Relaxed structures: amorphous SiO2/HfO2 with an oxide layer of 75% Yb and 25% Dy

Each slab has the added oxide between SiO2 below and HfO2 above. Learned potentials melted, quenched and relaxed it. DFT then relaxed only its middle, for up to 12 steps.

A slab (Dy2Hf24O108Si24Yb6), relaxed in r2SCAN:
164
Lattice="10.5 0 0 0 10.5 0 0 0 29" pbc="T T F"
O 7.371 4.934 5.282
O 4.651 5.591 5.254
O 1.428 1.684 5.529
O 9.384 2.866 5.523
O 2.756 3.813 5.49
O 6.246 7.569 5.468
O 9.777 0.232 5.793
Si 6.162 5.963 5.771
O 4.251 1.66 5.955
Si 10.389 1.69 6.097
O 6.855 2.518 6.133
Si 8.045 3.649 6.11
Si 3.29 5.213 6.072
O 2.093 6.323 6.084
O 6.211 10.37 6.094
Si 2.782 2.344 6.178
O 8.3 8.687 6.242
O 0.492 8.458 6.431
Si 6.706 8.83 6.414
Si 5.757 1.38 6.569
Si 9.676 9.382 6.677
Si 1.117 7.121 7.123
O 6.214 5.723 7.376
O 8.59 4.231 7.55
O 3.717 4.89 7.602
O 10.267 6.33 7.609
O 10.495 1.789 7.729
O 2.528 2.356 7.796
O 6.161 8.542 7.911
O 5.701 1.542 8.181
O 9.468 9.701 8.248
O 0.676 4.146 8.414
Si 9.78 4.975 8.375
Si 5.046 5.304 8.408
O 2.06 7.514 8.394
Si 1.121 2.605 8.57
Si 5.274 8.172 9.196
O 5.519 4.008 9.252
O 4.775 6.629 9.286
O 3.932 9.118 9.28
O 1.364 10.003 9.282
Si 5.859 2.431 9.542
Si 2.37 8.706 9.452
Si 10.236 9.98 9.636
O 7.441 2.272 9.929
O 9.367 5.249 9.919
O 1.417 2.306 10.111
O 9.615 0.797 10.347
O 6.209 8.355 10.477
O 4.968 1.82 10.731
O 10.085 8.75 10.687
Si 8.217 1.343 11.001
O 2.143 8.229 10.989
O 7.314 0.034 11.355
Si 9.799 5.286 11.497
Si 1.536 3.048 11.551
O 2.944 3.876 11.576
Si 0.673 8.077 11.719
O 0.311 6.513 11.797
Si 6.434 9.26 11.785
O 0.2 3.926 11.866
Dy 3.615 0.94 12.092
O 8.387 2.165 12.374
O 5.739 4.408 12.408
O 4.948 9.62 12.405
O 8.567 5.292 12.489
O 1.562 1.825 12.615
Si 4.152 4.166 12.689
O 7.22 8.353 12.868
O 0.701 8.833 13.129
Yb 6.837 6.109 13.29
O 4.226 2.663 13.411
O 3.664 5.425 13.56
Yb 6.563 2.426 13.69
Yb 9.876 2.732 13.918
O 6.524 0.303 14.17
O 9.812 0.63 14.247
O 3.381 0.283 14.254
Dy 8.38 9.5 14.462
O 5.294 7.422 14.62
Hf 5.046 9.463 14.556
Yb 1.151 10.268 14.572
O 0.281 4.693 14.831
O 8.104 3.109 14.976
O 8.388 7.214 15.062
O 6.437 5.223 15.229
Hf 3.704 6.183 15.4
Yb 3.589 2.134 15.534
O 1.223 2.402 15.503
O 5.628 2.523 15.664
O 1.942 6.868 15.659
Si 1.34 3.997 15.85
O 2.978 4.234 15.812
Yb 10.354 6.585 15.931
O 10.353 8.987 15.858
O 3.764 9.035 16.071
O 6.697 9.093 16.075
Hf 6.793 6.926 16.281
Hf 6.961 3.633 16.621
O 4.929 6.248 17.134
O 0.932 4.719 17.278
O 8.053 5.551 17.325
O 2.976 1.295 17.49
Si 10.221 9.231 17.48
O 8.139 2.489 17.727
O 8.888 10.229 17.715
O 5.161 0.253 17.875
Hf 3.388 9.665 17.858
O 1.2 9.887 17.856
O 9.871 7.714 18.005
Hf 6.873 9.739 17.995
O 5.54 3.306 18.222
O 7.061 7.816 18.362
O 4.276 8.268 18.886
Hf 1.509 1.234 19.144
Hf 4.556 1.917 19.058
O 0.138 2.73 19.107
Hf 4.861 6.443 19.145
Hf 8.498 6.419 19.094
Hf 8.807 1.524 19.228
Hf 1.389 4.419 19.188
O 2.776 2.903 19.374
O 7.047 0.441 19.63
O 3.156 5.506 19.603
O 3.197 0.241 19.749
O 10.175 5.423 19.691
O 6.714 5.64 19.717
O 10.29 0.272 19.755
O 1.485 1.558 21.325
O 4.98 1.557 21.319
O 8.489 1.56 21.317
O 1.486 6.807 21.322
O 4.983 6.808 21.321
O 8.486 6.811 21.319
O 1.484 4.285 21.515
O 4.981 4.286 21.51
O 8.482 4.288 21.512
O 1.486 9.534 21.513
O 4.982 9.536 21.517
O 8.485 9.54 21.513
Hf 3.233 0.154 21.81
Hf 6.733 0.153 21.804
Hf 10.237 0.156 21.806
Hf 3.232 5.406 21.806
Hf 6.732 5.405 21.805
Hf 10.233 5.405 21.805
Hf 1.483 2.821 22.907
Hf 4.981 2.82 22.9
Hf 8.483 2.819 22.9
Hf 1.484 8.07 22.904
Hf 4.983 8.069 22.905
Hf 8.484 8.072 22.901
O 3.234 1.531 23.279
O 6.734 1.53 23.27
O 10.233 1.53 23.276
O 3.233 3.972 23.332
O 6.73 3.969 23.326
O 10.231 3.971 23.33
O 3.233 6.78 23.277
O 6.735 6.78 23.273
O 10.234 6.782 23.273
O 3.232 9.221 23.337
O 6.734 9.221 23.33
O 10.234 9.223 23.331

A slab (Dy2Hf24O108Si24Yb6), relaxed in r2SCAN:
164
Lattice="10.5 0 0 0 10.5 0 0 0 29" pbc="T T F"
O 0.847 8.879 5.012
O 0.932 1.259 5.228
O 0.265 6.257 5.339
O 2.784 7.264 5.354
Si 1.23 7.497 5.782
O 1.045 3.868 5.933
Si 0.783 10.255 5.863
O 8.918 4.305 6.001
O 5.348 8.243 5.965
O 4.71 5.647 6.092
Si 10.377 4.962 6.246
Si 4.135 7.156 6.211
Si 1.398 2.364 6.357
O 9.794 10.191 6.46
O 8.168 1.87 6.583
O 4.761 0.127 6.749
O 2.973 2.084 6.658
O 6.418 3.913 6.779
O 2.071 10.156 6.882
Si 7.937 3.423 6.956
Si 5.804 9.42 7.033
O 7.31 9.97 6.964
Si 8.584 0.428 7.207
Si 3.33 0.616 7.288
Si 5.347 4.935 7.408
O 1.03 7.616 7.412
O 0.608 2.029 7.738
O 10.328 5.417 7.808
O 3.703 7.353 7.77
O 4.253 4.157 8.317
O 5.888 6.121 8.43
O 8.192 3.64 8.53
O 5.713 8.797 8.536
Si 0.256 6.779 8.577
O 9.165 0.664 8.728
Si 4.938 7.411 8.827
O 3.46 0.611 8.895
Si 10.429 1.589 9.141
O 1.552 6.371 9.589
O 9.635 7.289 9.584
Si 4.042 3.696 9.834
O 2.635 2.798 9.877
O 1.013 0.792 10.017
O 10.081 2.936 10.064
Si 8.557 3.637 10.093
Si 2.635 1.151 10.169
O 4.108 7.429 10.213
O 5.257 2.811 10.364
Si 2.499 7.41 10.53
O 8.61 5.144 10.593
O 1.811 8.818 10.648
O 3.639 4.892 10.785
Si 9.189 6.592 11.041
O 7.661 2.784 11.104
Dy 1.472 4.367 11.165
O 2.964 0.765 11.646
Si 6.143 2.701 11.74
O 8.345 7.628 11.831
O 10.476 6.022 11.977
O 2.36 6.667 12.029
Yb 1.252 10.117 12.245
O 5.892 1.259 12.369
O 9.851 0.341 12.624
O 5.822 3.87 12.811
O 2.359 3.818 12.89
Dy 4.162 5.496 12.961
Si 1.035 6.774 13.088
O 5.551 7.111 13.058
O 0.541 8.285 13.17
Yb 8.88 8.945 13.37
O 4.961 9.676 13.726
Si 5.946 0.464 13.798
O 7.504 0.033 13.946
Si 4.998 8.103 14.193
O 1.376 5.873 14.337
Hf 9.325 1.214 14.444
O 0.301 2.487 14.406
O 3.529 7.539 14.583
Hf 1.911 3.486 14.836
O 5.492 1.461 14.994
O 4.001 4.678 15.045
O 8.098 2.836 15.137
Yb 6.107 3.818 15.052
O 8.591 7.811 15.127
O 10.005 10.005 15.086
O 5.948 8.052 15.53
O 6.945 5.615 15.643
O 2.838 1.993 15.659
Si 7.294 7.149 15.861
Yb 2.93 6.229 16.148
O 8.466 0.837 16.546
O 1.555 4.541 16.562
Si 8.018 2.392 16.741
Hf 4.31 1.397 16.753
Hf 9.149 9.257 16.791
O 6.432 2.807 17.066
O 7.643 7.684 17.369
O 0.381 8.977 17.555
O 3.769 10.306 17.635
O 9.008 3.167 17.762
O 3.943 6.437 18.028
O 4.151 2.699 18.241
Hf 0.415 4.369 18.202
O 9.852 6.006 18.223
Yb 5.889 7.295 18.652
O 8.781 9.752 18.704
O 0.619 2.534 19.032
O 5.828 9.488 19.013
Hf 5.892 3.483 19.116
O 6.908 5.255 19.052
O 1.919 4.777 19.429
Hf 0.43 9.402 19.489
O 7.213 2.067 19.581
O 2.096 8.109 19.626
Hf 3.729 9.711 19.63
O 1.953 0.249 19.678
Hf 9.184 2.418 19.806
Hf 8.696 6.204 19.793
Yb 2.68 2.375 19.866
Hf 3.018 6.366 19.866
O 7.356 7.731 20.149
Hf 7.44 9.674 20.086
O 4.556 4.316 20.339
O 9.606 4.359 20.294
O 4.535 7.733 20.34
O 9.799 0.643 20.421
O 4.43 0.893 20.393
O 9.957 7.804 20.378
O 3.303 2.574 21.966
O 8.55 2.572 21.962
O 3.298 6.066 21.968
O 8.547 6.066 21.969
O 3.301 9.565 21.969
O 8.549 9.563 21.968
O 0.575 2.568 22.162
O 5.827 2.567 22.158
O 0.573 6.067 22.171
O 5.824 6.066 22.165
O 0.575 9.565 22.165
O 5.825 9.566 22.162
Hf 9.963 0.817 22.449
Hf 4.713 0.817 22.451
Hf 4.71 4.316 22.45
Hf 9.96 4.317 22.455
Hf 4.71 7.814 22.452
Hf 9.96 7.816 22.458
Hf 2.047 2.567 23.55
Hf 7.297 2.567 23.546
Hf 2.046 6.065 23.554
Hf 7.295 6.065 23.553
Hf 2.046 9.565 23.553
Hf 7.295 9.565 23.55
O 3.341 0.819 23.921
O 8.589 0.819 23.916
O 3.338 4.316 23.924
O 8.589 4.315 23.926
O 3.338 7.816 23.923
O 8.588 7.816 23.928
O 0.9 0.817 23.976
O 6.15 0.818 23.976
O 0.898 4.315 23.982
O 6.148 4.315 23.976
O 0.897 7.819 23.985
O 6.147 7.817 23.978
